Relaxed surfaces of NiSb2O6 (P42/mnm)

Miller indices refer to the conventional cell with roughly a = 4.7 Å, c = 9.2 Å. A slab's termination, or an adsorbate's site, needn't be the most stable one. Unless it was free, the lattice is the bulk crystal's, which may come from another functional.

A (110) slab with O2H added as an adsorbate (1 H, 12 Ni, 74 O and 24 Sb atoms, net moment 1 μB), relaxed in r2SCAN+U with the first 36 atoms held:
111
Lattice="9.2558 0 0 0 13.1838 0 0 0 23.4817" pbc="T T F"
O 4.625 3.296 5.843
O 4.625 9.888 5.843
O 1.573 3.3 5.895
O 7.676 3.297 5.895
O 1.573 9.893 5.894
O 7.675 9.889 5.894
O 3.042 1.23 7.035
O 6.207 1.23 7.037
O 9.252 1.23 7.048
Sb 3.062 3.292 7.034
Sb 6.188 3.292 7.034
O 3.041 7.822 7.037
O 6.206 7.822 7.04
O 9.252 7.823 7.05
Sb 3.061 9.884 7.034
Sb 6.188 9.884 7.034
Ni 9.253 3.292 7.078
O 3.043 5.353 7.054
O 6.206 5.354 7.05
O 9.252 5.352 7.064
Ni 9.252 9.884 7.078
O 3.044 11.945 7.056
O 6.206 11.945 7.054
O 9.253 11.944 7.066
Ni 4.624 6.589 7.216
Ni 4.625 13.18 7.216
Sb 1.561 6.588 7.29
Sb 7.688 6.589 7.29
Sb 1.561 13.18 7.29
Sb 7.689 13.18 7.29
O 4.625 3.287 8.368
O 4.624 9.879 8.368
O 1.63 3.285 8.519
O 7.619 3.286 8.518
O 1.63 9.876 8.518
O 7.62 9.878 8.518
O 1.584 0.007 9.207
O 4.625 0.006 9.222
O 7.665 0.007 9.207
O 1.574 6.598 9.209
O 4.624 6.597 9.217
O 7.675 6.597 9.209
Sb 3.103 0 10.503
Sb 6.146 0 10.504
Ni 9.253 0 10.471
O 3.059 1.964 10.508
O 6.191 1.964 10.509
O 9.252 2.031 10.498
Sb 1.557 3.297 10.491
Ni 4.624 3.297 10.491
Sb 7.692 3.298 10.491
O 3.059 4.632 10.482
O 6.189 4.632 10.482
O 9.253 4.567 10.481
Sb 3.096 6.592 10.49
Sb 6.152 6.592 10.49
Ni 9.252 6.592 10.492
O 3.059 8.552 10.499
O 6.19 8.552 10.498
O 9.252 8.618 10.497
Sb 1.557 9.887 10.491
Ni 4.624 9.887 10.491
Sb 7.692 9.887 10.49
O 3.059 11.22 10.489
O 6.19 11.22 10.49
O 9.253 11.154 10.483
O 1.575 6.585 11.776
O 4.625 6.587 11.765
O 7.673 6.585 11.775
O 1.561 13.175 11.757
O 4.624 13.177 11.786
O 7.69 13.174 11.756
O 1.624 3.323 12.467
O 7.625 3.328 12.466
O 1.625 9.886 12.467
O 7.624 9.884 12.466
O 4.623 3.322 12.616
O 4.623 9.885 12.616
Sb 1.554 0.002 13.671
Sb 7.694 0.003 13.67
Sb 1.562 6.595 13.694
Sb 7.687 6.595 13.692
Ni 4.625 6.594 13.764
Ni 4.628 0.006 13.879
O 3.018 1.247 13.891
O 6.227 1.248 13.871
O 9.252 1.239 13.912
Sb 3.057 3.296 13.945
Sb 6.191 3.296 13.94
Ni 9.252 3.303 13.91
O 9.252 5.363 13.943
O 3.045 7.83 13.936
O 6.203 7.83 13.934
O 9.252 7.83 13.923
Sb 3.058 9.893 13.945
Sb 6.191 9.893 13.942
Ni 9.252 9.887 13.909
O 3.019 11.946 13.921
O 6.229 11.945 13.912
O 9.252 11.952 13.927
O 3.044 5.361 13.956
O 6.207 5.361 13.959
O 1.576 3.299 15.098
O 4.626 3.261 15.14
O 7.669 3.287 15.097
O 1.576 9.876 15.097
O 4.625 9.911 15.14
O 7.67 9.879 15.097
O 4.529 0.067 15.936
O 5.709 0.072 16.53
H 5.499 0.125 17.483

A (110) slab with O2H added as an adsorbate (1 H, 12 Ni, 74 O and 24 Sb atoms, net moment 1 μB), relaxed in r2SCAN+U with the first 36 atoms held:
111
Lattice="9.2558 0 0 0 13.1838 0 0 0 23.4817" pbc="T T F"
O 4.625 3.296 5.843
O 4.625 9.888 5.843
O 1.573 3.3 5.895
O 7.676 3.297 5.895
O 1.573 9.893 5.894
O 7.675 9.889 5.894
O 3.042 1.23 7.035
O 6.207 1.23 7.037
O 9.252 1.23 7.048
Sb 3.062 3.292 7.034
Sb 6.188 3.292 7.034
O 3.041 7.822 7.037
O 6.206 7.822 7.04
O 9.252 7.823 7.05
Sb 3.061 9.884 7.034
Sb 6.188 9.884 7.034
Ni 9.253 3.292 7.078
O 3.043 5.353 7.054
O 6.206 5.354 7.05
O 9.252 5.352 7.064
Ni 9.252 9.884 7.078
O 3.044 11.945 7.056
O 6.206 11.945 7.054
O 9.253 11.944 7.066
Ni 4.624 6.589 7.216
Ni 4.625 13.18 7.216
Sb 1.561 6.588 7.29
Sb 7.688 6.589 7.29
Sb 1.561 13.18 7.29
Sb 7.689 13.18 7.29
O 4.625 3.287 8.368
O 4.624 9.879 8.368
O 1.63 3.285 8.519
O 7.619 3.286 8.518
O 1.63 9.876 8.518
O 7.62 9.878 8.518
O 1.586 0.014 9.209
O 4.625 0.014 9.224
O 7.664 0.013 9.209
O 1.574 6.595 9.21
O 4.624 6.593 9.218
O 7.675 6.594 9.21
Sb 3.105 0.001 10.509
Sb 6.145 0.001 10.509
Ni 9.252 -0.001 10.475
O 3.059 1.968 10.518
O 6.191 1.969 10.517
O 9.252 2.031 10.499
Sb 1.555 3.298 10.485
Ni 4.625 3.3 10.482
Sb 7.694 3.299 10.485
O 3.059 4.63 10.484
O 6.19 4.63 10.484
O 9.253 4.567 10.477
Sb 3.096 6.593 10.491
Sb 6.153 6.593 10.491
Ni 9.252 6.593 10.494
O 3.059 8.551 10.498
O 6.19 8.551 10.498
O 9.252 8.618 10.497
Sb 1.557 9.888 10.491
Ni 4.625 9.889 10.495
Sb 7.692 9.889 10.491
O 3.059 11.222 10.485
O 6.189 11.222 10.485
O 9.253 11.155 10.479
O 1.577 6.578 11.779
O 4.625 6.583 11.764
O 7.672 6.577 11.779
O 1.562 13.176 11.762
O 4.625 13.179 11.792
O 7.687 13.175 11.762
O 1.614 3.332 12.462
O 7.635 3.332 12.462
O 1.629 9.89 12.463
O 7.62 9.891 12.463
O 4.625 3.339 12.634
O 4.625 9.894 12.615
Sb 1.563 6.596 13.698
Sb 7.686 6.596 13.698
Sb 1.554 13.18 13.679
Sb 7.695 13.18 13.679
Ni 4.624 6.597 13.763
Ni 4.625 0.026 13.921
O 9.252 1.236 13.919
O 3.011 1.26 13.881
O 6.238 1.259 13.881
Sb 3.037 3.301 13.919
Sb 6.213 3.3 13.92
Ni 9.253 3.303 13.923
O 9.252 5.362 13.948
O 3.047 7.826 13.928
O 6.202 7.826 13.926
O 9.252 7.829 13.913
Sb 3.06 9.897 13.949
Sb 6.189 9.896 13.949
Ni 9.252 9.884 13.901
O 9.253 11.947 13.923
O 3.022 11.952 13.936
O 6.228 11.952 13.938
O 3.051 5.355 13.958
O 6.199 5.355 13.959
O 4.625 3.199 15.144
O 1.584 3.304 15.102
O 7.666 3.302 15.102
O 1.571 9.864 15.087
O 4.626 9.889 15.138
O 7.679 9.862 15.086
O 4.623 0.045 15.985
H 4.625 1.971 16.037
O 4.624 1.157 16.687

A (110) slab (12 Ni, 72 O and 24 Sb atoms), relaxed in r2SCAN+U with the first 36 atoms held:
108
Lattice="9.2558 0 0 0 13.1838 0 0 0 23.4817" pbc="T T F"
O 4.625 3.296 5.843
O 4.625 9.888 5.843
O 1.573 3.3 5.895
O 7.676 3.297 5.895
O 1.573 9.893 5.894
O 7.675 9.889 5.894
O 3.042 1.23 7.035
O 6.207 1.23 7.037
O 9.252 1.23 7.048
Sb 3.062 3.292 7.034
Sb 6.188 3.292 7.034
O 3.041 7.822 7.037
O 6.206 7.822 7.04
O 9.252 7.823 7.05
Sb 3.061 9.884 7.034
Sb 6.188 9.884 7.034
Ni 9.253 3.292 7.078
O 3.043 5.353 7.054
O 6.206 5.354 7.05
O 9.252 5.352 7.064
Ni 9.252 9.884 7.078
O 3.044 11.945 7.056
O 6.206 11.945 7.054
O 9.253 11.944 7.066
Ni 4.624 6.589 7.216
Ni 4.625 13.18 7.216
Sb 1.561 6.588 7.29
Sb 7.688 6.589 7.29
Sb 1.561 13.18 7.29
Sb 7.689 13.18 7.29
O 4.625 3.287 8.368
O 4.624 9.879 8.368
O 1.63 3.285 8.519
O 7.619 3.286 8.518
O 1.63 9.876 8.518
O 7.62 9.878 8.518
O 1.574 0.006 9.209
O 4.625 0.004 9.218
O 7.675 0.006 9.209
O 1.574 6.597 9.209
O 4.624 6.595 9.218
O 7.675 6.596 9.209
Sb 3.096 -0.001 10.491
Sb 6.153 -0.001 10.491
Ni 9.253 -0.001 10.491
O 3.059 1.96 10.5
O 6.19 1.96 10.499
O 9.252 2.027 10.498
Sb 1.557 3.295 10.492
Ni 4.625 3.295 10.491
Sb 7.692 3.295 10.492
O 3.059 4.63 10.484
O 6.19 4.63 10.485
O 9.253 4.563 10.485
Sb 3.096 6.591 10.491
Sb 6.153 6.591 10.491
Ni 9.252 6.591 10.491
O 3.059 8.552 10.499
O 6.19 8.552 10.498
O 9.252 8.619 10.498
Sb 1.557 9.887 10.491
Ni 4.624 9.887 10.491
Sb 7.692 9.887 10.491
O 3.059 11.222 10.483
O 6.19 11.222 10.483
O 9.253 11.155 10.485
O 1.574 6.585 11.774
O 4.624 6.586 11.765
O 7.675 6.585 11.774
O 1.574 13.176 11.773
O 4.625 13.177 11.765
O 7.675 13.176 11.773
O 1.63 3.304 12.464
O 7.62 3.304 12.464
O 1.63 9.897 12.464
O 7.619 9.897 12.464
O 4.625 3.304 12.614
O 4.624 9.895 12.614
Sb 1.561 0.001 13.692
Sb 7.688 0.001 13.692
Sb 1.561 6.593 13.692
Sb 7.688 6.594 13.693
Ni 4.625 0 13.766
Ni 4.624 6.592 13.767
O 3.044 1.236 13.925
O 6.205 1.236 13.924
O 9.252 1.237 13.918
Sb 3.061 3.297 13.947
Sb 6.188 3.297 13.948
Ni 9.253 3.297 13.904
O 3.042 5.359 13.947
O 6.208 5.359 13.948
O 9.253 5.36 13.934
O 3.044 7.828 13.929
O 6.204 7.828 13.927
O 9.252 7.83 13.918
Sb 3.061 9.889 13.948
Sb 6.188 9.889 13.948
Ni 9.252 9.889 13.904
O 3.042 11.952 13.948
O 9.252 11.951 13.932
O 6.208 11.952 13.95
O 1.573 3.289 15.088
O 4.625 3.293 15.139
O 7.676 3.287 15.088
O 1.573 9.883 15.088
O 4.624 9.884 15.14
O 7.676 9.88 15.088
